Relaxed point defects in Th5Y5La5O20F6H4 (Cm)

Each is one defect in a periodic cell, named by the atoms that it adds and removes. Nearby atoms may have rearranged, and its site needn't be the most stable one. Unless it was free, the lattice is the bulk crystal's, which may come from another functional.

Ca in place of one Y atom (CaF12H8La10O40Th10Y9, charge -1), relaxed in r2SCAN:
90
Lattice="3.4139 -9.8551 0.003 6.8362 0 -9.6964 6.8195 0 9.7084" pbc="T T T"
O 9.103 -7.867 -8.935
O 10.24 -5.899 -7.286
O 6.821 -3.967 -7.287
O 6.719 -0.004 -7.302
Y 9.114 -7.901 -6.721
Y 9.117 -3.938 -6.724
Y 5.701 -1.96 -6.722
F 7.931 -2.039 -5.753
F 11.344 -7.825 -5.75
F 7.962 -5.924 -5.74
F 4.546 -0.003 -5.727
H 9.099 -7.895 -4.315
H 5.692 -5.915 -4.326
H 12.542 -5.932 -4.311
H 9.116 -3.951 -4.322
H 5.685 -1.967 -4.319
F 9.114 -0.006 -4.306
La 11.388 -7.892 -3.216
La 7.966 -5.922 -3.202
La 11.385 -3.955 -3.204
La 4.554 -3.935 -3.202
La 7.972 -1.977 -3.22
La 4.553 -0.003 -3.19
La 11.391 -0.005 -3.206
O 6.831 -7.88 -2.52
O 13.67 -7.879 -2.517
O 10.242 -5.928 -2.537
O 6.834 -3.944 -2.539
O 3.414 -1.975 -2.523
O 10.256 -1.991 -2.52
O 6.82 -0.008 -2.529
O 4.545 -7.874 -0.798
O 11.389 -7.889 -0.809
O 7.972 -5.911 -0.79
O 14.79 -5.913 -0.797
O 11.377 -3.961 -0.796
O 4.556 -3.937 -0.797
O 7.977 -1.978 -0.811
O 4.565 -0.001 -0.791
O 11.383 -0.006 -0.795
Th 6.823 -7.894 0.021
Th 13.662 -7.889 -0.014
Th 3.41 -5.907 -0.009
Th 10.243 -5.923 -0.008
Th 6.827 -3.944 -0.01
Th 13.652 -3.95 -0.001
Th 3.408 -1.962 0.017
Th 10.248 -1.978 -0.015
Th 0.01 -0.001 0.011
Th 6.836 -0.004 -0.017
O 2.277 0 0.731
O 9.128 -7.894 0.768
O 5.675 -5.904 0.764
O 12.515 -5.931 0.777
O 2.255 -3.948 0.758
O 9.106 -3.94 0.776
O 5.714 -1.965 0.766
O 12.509 -1.996 0.772
O 9.115 -0.006 0.76
O 13.647 -7.895 2.437
O 6.891 -7.78 2.411
O 10.239 -5.905 2.424
O 6.83 -3.952 2.419
O 3.476 -2.079 2.407
O 10.235 -1.968 2.436
O 6.855 -0.002 2.416
Y 9.097 -7.885 2.983
Y 5.692 -5.926 2.979
Y 12.513 -5.917 2.987
Y 9.098 -3.942 2.986
Y 5.682 -1.979 2.98
Ca 2.281 -0.006 3.025
Y 9.102 -0.003 2.968
F 4.63 -0.004 3.945
F 11.363 -7.861 3.954
F 7.994 -5.871 3.985
F 4.575 -3.981 3.985
F 11.372 -3.949 3.963
F 7.951 -1.999 3.952
F 12.499 -9.853 5.346
H 9.098 -7.877 5.384
H 9.11 -3.924 5.388
H 5.685 -1.982 5.383
La 11.373 -7.878 6.514
La 7.962 -5.913 6.496
La 7.955 -1.972 6.511
O 10.231 -9.851 7.178
O 10.239 -5.908 7.169
O 6.823 -3.942 7.164
O 7.947 -1.98 8.907
